Relaxed structures: I-42d ZnSiAs2(110) on C2/m HgCdO2(11-1)

2 cells of ZnSiAs2(110) on 4 of HgCdO2(11-1), with [1-1-1] along [1-10]; the film is strained by +4.0% and +2.7% in the plane and −1.3% along its normal. The learned potential PET-MAD placed the film on the substrate, for up to three pairs of terminations. DFT then relaxed up to 6 Å on each side of the interface, with the rest of the substrate held and the rest of the film rigid, and the same atoms of each slab alone.

The interface (48 As, 32 Cd, 32 Hg, 64 O, 24 Si and 24 Zn atoms), relaxed in r2SCAN+rVV10:
224
Lattice="-6.944 0 0 -2.7824 -13.2698 0 0 0 60.48" pbc="T T F"
O -7.884 -8.02 7.834
O -4.412 -8.02 7.834
O -4.756 -1.385 7.834
O -1.284 -1.385 7.834
Hg -7.687 -12.729 8.206
Hg -4.215 -12.729 8.206
Hg -8.032 -6.094 8.206
Hg -4.56 -6.094 8.206
Cd -6.134 -9.318 8.333
Cd -2.662 -9.318 8.333
Cd -6.479 -2.683 8.333
Cd -3.007 -2.683 8.333
O -7.848 -10.799 8.64
O -4.376 -10.799 8.64
O -4.721 -4.164 8.64
O -1.249 -4.164 8.64
O -6.126 -9.127 10.606
O -2.654 -9.127 10.606
O -6.471 -2.492 10.606
O -2.999 -2.492 10.606
Cd -7.865 -10.557 11.002
Cd -4.393 -10.557 11.002
Cd -4.738 -3.922 11.002
Cd -1.266 -3.922 11.002
Hg -6.301 -7.227 11.076
Hg -2.829 -7.227 11.076
Hg -6.645 -0.592 11.076
Hg -3.173 -0.592 11.076
O -6.13 -11.963 11.544
O -2.658 -11.963 11.544
O -6.475 -5.328 11.544
O -3.003 -5.328 11.544
O -7.863 -10.204 13.278
O -4.391 -10.204 13.278
O -4.736 -3.569 13.278
O -1.264 -3.569 13.278
Cd -6.125 -11.619 13.841
Cd -2.654 -11.619 13.841
Hg -8.034 -8.302 13.841
Hg -4.562 -8.302 13.841
Cd -6.47 -4.984 13.841
Cd -2.998 -4.984 13.841
Hg -4.907 -1.667 13.841
Hg -1.435 -1.667 13.841
O -7.86 -13.034 14.404
O -4.388 -13.034 14.404
O -8.205 -6.399 14.404
O -4.732 -6.399 14.404
O -6.119 -11.198 16.11
O -2.647 -11.198 16.11
O -6.463 -4.563 16.11
O -2.992 -4.563 16.11
Cd -7.853 -12.613 16.674
Cd -4.381 -12.613 16.674
Hg -6.289 -9.295 16.674
Hg -2.817 -9.295 16.674
Cd -4.726 -5.978 16.674
Cd -1.254 -5.978 16.674
Hg -6.634 -2.66 16.674
Hg -3.162 -2.66 16.674
O -6.46 -7.393 17.237
O -2.988 -7.393 17.237
O -6.804 -0.758 17.237
O -3.333 -0.758 17.237
O -7.846 -12.191 18.943
O -4.374 -12.191 18.943
O -4.719 -5.557 18.943
O -1.247 -5.557 18.943
Hg -8.017 -10.289 19.506
Hg -4.545 -10.289 19.506
Cd -6.453 -6.971 19.506
Cd -2.981 -6.971 19.506
Hg -4.889 -3.654 19.506
Hg -1.417 -3.654 19.506
Cd -6.798 -0.337 19.506
Cd -3.326 -0.337 19.506
O -8.187 -8.386 20.07
O -4.715 -8.386 20.07
O -5.06 -1.751 20.07
O -1.588 -1.751 20.07
O -9.573 -13.185 21.775
O -6.101 -13.185 21.775
O -6.446 -6.55 21.775
O -2.974 -6.55 21.775
Hg -6.272 -11.283 22.339
Hg -2.8 -11.283 22.339
Cd -8.18 -7.965 22.339
Cd -4.708 -7.965 22.339
Hg -6.617 -4.648 22.339
Hg -3.145 -4.648 22.339
Cd -5.053 -1.33 22.339
Cd -1.581 -1.33 22.339
O -6.442 -9.38 22.902
O -2.97 -9.38 22.902
O -6.787 -2.745 22.902
O -3.315 -2.745 22.902
O -8.165 -7.581 24.624
O -4.733 -7.575 24.597
O -5.051 -1.003 24.604
O -1.532 -0.946 24.622
Hg -8.014 -12.379 25.083
Cd -6.432 -9.027 25.135
Cd -2.996 -8.944 25.144
Hg -4.505 -12.326 25.179
Hg -4.834 -5.692 25.172
Hg -1.429 -5.703 25.198
Cd -6.769 -2.442 25.155
Cd -3.286 -2.301 25.207
O -8.196 -10.467 25.536
O -4.702 -10.433 25.713
O -4.946 -3.8 25.727
O -1.633 -3.809 25.738
O -6.468 -8.873 27.414
O -2.988 -8.519 27.385
O -6.713 -2.111 27.409
O -3.223 -1.884 27.477
Cd -8.34 -10.14 27.712
Hg -6.588 -6.925 27.842
Hg -0.078 -0.201 27.83
Cd -4.621 -10.005 27.97
Cd -5.055 -3.515 27.968
Cd -1.52 -3.436 27.958
O -3.061 -11.566 28.21
O -6.734 -4.99 28.154
Hg -2.666 -7.382 29.049
Hg -3.848 -0.714 29.013
O -3.392 -3.827 29.439
O -8.38 -9.651 29.808
As -7.381 -3.175 30.631
As -5.195 -9.846 30.662
Si -2.679 -3.856 30.877
As -7.715 -12.843 30.975
Si -7.486 -10.259 30.957
As -2.917 -6.276 31.227
Zn -0.193 -0.885 31.264
Zn -5.098 -7.571 31.366
Zn -6.273 -3.775 32.732
As -3.897 -2.985 32.74
Zn -4.091 -10.45 32.759
Si -3.764 -0.591 32.823
As -4.295 -12.969 32.911
As -8.671 -9.674 32.924
As -6.413 -6.336 32.941
Si -1.666 -7.299 32.957
As -7.746 -13.039 34.722
As -5.214 -9.611 34.819
Si -5.165 -7.188 34.807
As -2.9 -6.366 34.767
Zn -2.756 -3.842 34.759
As -7.335 -2.976 34.824
Si -0.306 -0.561 34.793
Zn -7.534 -10.541 34.87
As -4.21 -12.93 36.688
Si -4.118 -10.503 36.74
Zn -1.699 -7.173 36.74
As -6.291 -6.295 36.688
Si -6.198 -3.868 36.74
Zn -3.78 -0.538 36.74
As -8.775 -9.686 36.79
As -3.912 -3.051 36.79
As -5.302 -9.685 38.641
As -7.383 -3.05 38.641
As -7.683 -12.93 38.741
Si -7.586 -10.504 38.69
Zn -5.174 -7.175 38.69
As -2.82 -6.295 38.741
Si -2.723 -3.869 38.69
Zn -0.311 -0.54 38.69
Zn -4.131 -10.491 40.642
As -8.723 -9.612 40.589
Si -1.686 -7.185 40.641
Zn -6.212 -3.856 40.642
As -3.859 -2.977 40.589
Si -3.767 -0.55 40.641
As -4.263 -13.004 40.691
As -6.343 -6.369 40.691
As -7.734 -13.003 42.542
As -2.87 -6.368 42.542
Zn -7.606 -10.493 42.591
As -5.252 -9.613 42.642
Si -5.155 -7.186 42.591
Zn -2.742 -3.858 42.591
As -7.332 -2.978 42.642
Si -0.291 -0.551 42.591
As -4.21 -12.93 44.491
Si -4.118 -10.503 44.543
Zn -1.699 -7.173 44.543
As -6.291 -6.295 44.491
Si -6.198 -3.868 44.543
Zn -3.78 -0.538 44.543
As -8.775 -9.686 44.593
As -3.912 -3.051 44.593
As -5.302 -9.685 46.443
As -7.383 -3.05 46.443
As -7.683 -12.93 46.544
Si -7.586 -10.504 46.492
Zn -5.174 -7.175 46.493
As -2.82 -6.295 46.544
Si -2.723 -3.869 46.492
Zn -0.311 -0.54 46.493
Zn -4.135 -10.513 48.441
As -8.719 -9.607 48.401
Si -1.68 -7.18 48.435
Zn -6.216 -3.878 48.441
As -3.855 -2.973 48.401
Si -3.76 -0.545 48.435
As -4.251 -13.025 48.48
As -6.332 -6.39 48.48
As -7.739 -12.996 50.33
As -2.876 -6.361 50.33
Si -5.144 -7.201 50.407
Si -0.281 -0.566 50.407
Zn -7.674 -10.489 50.469
As -5.293 -9.624 50.472
Zn -2.81 -3.854 50.469
As -7.374 -2.989 50.472
Si -3.715 -10.66 51.853
Zn -8.374 -7.487 51.917
Si -5.795 -4.025 51.853
Zn -3.51 -0.852 51.917
As -4.046 -12.964 52.382
As -6.127 -6.329 52.382
As -8.709 -9.811 52.636
As -3.846 -3.176 52.636

The strained slab of I-42d ZnSiAs2(110) alone (48 As, 24 Si and 24 Zn atoms), relaxed in r2SCAN+rVV10:
96
Lattice="-6.944 0 0 -2.7824 -13.2698 0 0 0 35.84" pbc="T T F"
As -5.222 -9.822 6.889
As -7.303 -3.187 6.889
As -7.521 -12.945 7.177
As -2.658 -6.311 7.177
Zn -4.875 -7.509 7.638
Zn -6.955 -0.874 7.638
Si -7.176 -10.637 7.718
Si -2.312 -4.003 7.718
Zn -4.207 -10.509 9.066
As -8.774 -9.606 9.063
Si -1.673 -7.19 9.135
Zn -6.288 -3.874 9.067
As -3.911 -2.971 9.063
Si -3.754 -0.555 9.135
As -4.266 -13.011 9.213
As -6.346 -6.376 9.213
As -7.727 -13.031 11.055
Zn -7.599 -10.525 11.095
As -5.236 -9.603 11.136
Si -5.149 -7.181 11.109
As -2.864 -6.396 11.055
Zn -2.736 -3.891 11.095
As -7.317 -2.967 11.136
Si -0.286 -0.546 11.109
As -4.206 -12.932 12.992
Si -4.114 -10.505 13.044
Zn -1.695 -7.176 13.044
As -6.287 -6.297 12.992
Si -6.194 -3.87 13.044
Zn -3.776 -0.541 13.044
As -8.771 -9.689 13.094
As -3.908 -3.054 13.094
As -5.298 -9.688 14.945
As -7.379 -3.053 14.945
As -7.679 -12.933 15.045
Si -7.582 -10.507 14.994
Zn -5.17 -7.178 14.994
As -2.816 -6.298 15.045
Si -2.719 -3.872 14.994
Zn -0.306 -0.543 14.994
Zn -4.127 -10.493 16.946
As -8.718 -9.615 16.894
Si -1.682 -7.188 16.946
Zn -6.207 -3.858 16.946
As -3.855 -2.98 16.894
Si -3.763 -0.553 16.946
As -4.258 -13.006 16.995
As -6.339 -6.371 16.995
As -7.729 -13.005 18.846
As -2.866 -6.37 18.846
Zn -7.601 -10.495 18.895
As -5.247 -9.616 18.947
Si -5.151 -7.189 18.895
Zn -2.738 -3.861 18.895
As -7.328 -2.981 18.947
Si -0.287 -0.554 18.895
As -4.206 -12.932 20.795
Si -4.114 -10.505 20.847
Zn -1.695 -7.176 20.847
As -6.287 -6.297 20.795
Si -6.194 -3.87 20.847
Zn -3.776 -0.541 20.847
As -8.771 -9.689 20.897
As -3.908 -3.054 20.897
As -5.298 -9.688 22.748
As -7.379 -3.053 22.748
As -7.679 -12.933 22.848
Si -7.582 -10.507 22.797
Zn -5.17 -7.178 22.797
As -2.816 -6.298 22.848
Si -2.719 -3.872 22.797
Zn -0.306 -0.543 22.797
Zn -4.131 -10.515 24.745
As -8.714 -9.61 24.705
Si -1.675 -7.183 24.74
Zn -6.212 -3.88 24.745
As -3.851 -2.975 24.705
Si -3.756 -0.548 24.74
As -4.247 -13.027 24.784
As -6.328 -6.393 24.784
As -7.734 -12.998 26.634
As -2.871 -6.363 26.634
Si -5.14 -7.204 26.711
Si -0.277 -0.569 26.711
Zn -7.67 -10.492 26.773
As -5.289 -9.627 26.776
Zn -2.806 -3.857 26.773
As -7.369 -2.992 26.776
Si -3.71 -10.662 28.157
Zn -8.37 -7.49 28.221
Si -5.791 -4.028 28.157
Zn -3.506 -0.855 28.221
As -4.042 -12.966 28.687
As -6.123 -6.331 28.687
As -8.705 -9.813 28.941
As -3.842 -3.178 28.941
